Relaxed structures: Fm-3m CeO2(110) on Fd-3m Ge(110)

1 cell of CeO2(110) on 1 of Ge(110), with [1-10] along [1-10]; the film is strained by +4.3% and +4.3% in the plane and −3.6% along its normal. The learned potential PET-MAD placed the film on the substrate, for up to three pairs of terminations. DFT then relaxed up to 6 Å on each side of the interface, with the rest of the substrate held and the rest of the film rigid, and the same atoms of each slab alone.

The interface (10 Ce, 22 Ge, 2 H and 20 O atoms), relaxed in r2SCAN+rVV10:
54
Lattice="4.0008 0 0 0 5.658 0 0 0 53.76" pbc="T T F"
H 0.011 1.942 6.941
H 2.002 5.136 6.938
Ge 0.004 2.852 8.183
Ge 2.004 4.229 8.183
Ge 2.004 0.001 10.155
Ge 0.004 1.418 10.154
Ge 0.002 2.829 12.157
Ge 2.003 4.246 12.157
Ge 2 0 14.158
Ge 0 1.415 14.158
Ge 0 2.829 16.158
Ge 2 4.244 16.158
Ge 2 0 18.158
Ge 0 1.415 18.158
Ge 0 2.829 20.159
Ge 2 4.244 20.159
Ge 2 0 22.159
Ge 0 1.415 22.159
Ge 3.999 2.847 24.132
Ge 1.999 4.262 24.194
Ge 4 1.445 26.136
Ge 1.999 0.025 26.205
Ge 3.998 2.75 28.173
Ge 1.998 4.126 28.164
O 1.998 4.936 29.805
Ce 3.995 0.671 30.391
O 1.998 1.837 30.515
O 3.996 4.856 31.998
Ce 1.998 3.319 32.111
O 3.997 2.044 32.199
O 1.996 4.742 33.937
Ce 3.998 0.53 34.01
O 1.997 1.913 33.98
O 3.997 1.928 35.827
Ce 1.997 3.343 35.827
O 3.997 4.757 35.827
Ce 3.997 0.514 37.675
O 1.997 1.928 37.675
O 1.997 4.757 37.675
O 3.997 1.928 39.522
Ce 1.997 3.343 39.522
O 3.997 4.757 39.522
Ce 3.997 0.514 41.37
O 1.997 1.928 41.37
O 1.997 4.757 41.37
Ce 1.998 3.341 43.142
O 3.998 1.926 43.196
O 3.996 4.743 43.199
O 2 1.931 45.042
O 1.995 4.747 45.045
Ce 3.998 0.504 45.194
Ce 2.006 3.329 46.685
O 0.001 2.014 46.814
O 3.99 4.613 46.812

The strained slab of Fm-3m CeO2(110) alone (10 Ce and 20 O atoms), relaxed in r2SCAN+rVV10:
30
Lattice="4.0008 0 0 0 5.658 0 0 0 30.24" pbc="T T F"
O 1.953 1.7 6.87
O 1.953 4.726 6.873
Ce 0.12 0.4 7.007
Ce 1.989 3.231 8.547
O 3.999 1.818 8.66
O 3.999 4.662 8.664
O 1.993 1.813 10.516
O 1.994 4.648 10.518
Ce 3.982 0.41 10.564
O 3.991 1.827 12.356
Ce 1.99 3.241 12.356
O 3.991 4.655 12.356
Ce 3.991 0.412 14.203
O 1.99 1.827 14.203
O 1.99 4.655 14.203
O 3.991 1.827 16.051
Ce 1.99 3.241 16.051
O 3.991 4.655 16.051
Ce 3.991 0.412 17.899
O 1.99 1.827 17.899
O 1.99 4.655 17.899
O 3.992 1.824 19.724
Ce 1.991 3.239 19.67
O 3.989 4.641 19.727
O 1.994 1.829 21.571
O 1.988 4.645 21.574
Ce 3.991 0.402 21.723
Ce 2 3.227 23.214
O 3.995 1.912 23.343
O 3.983 4.511 23.34
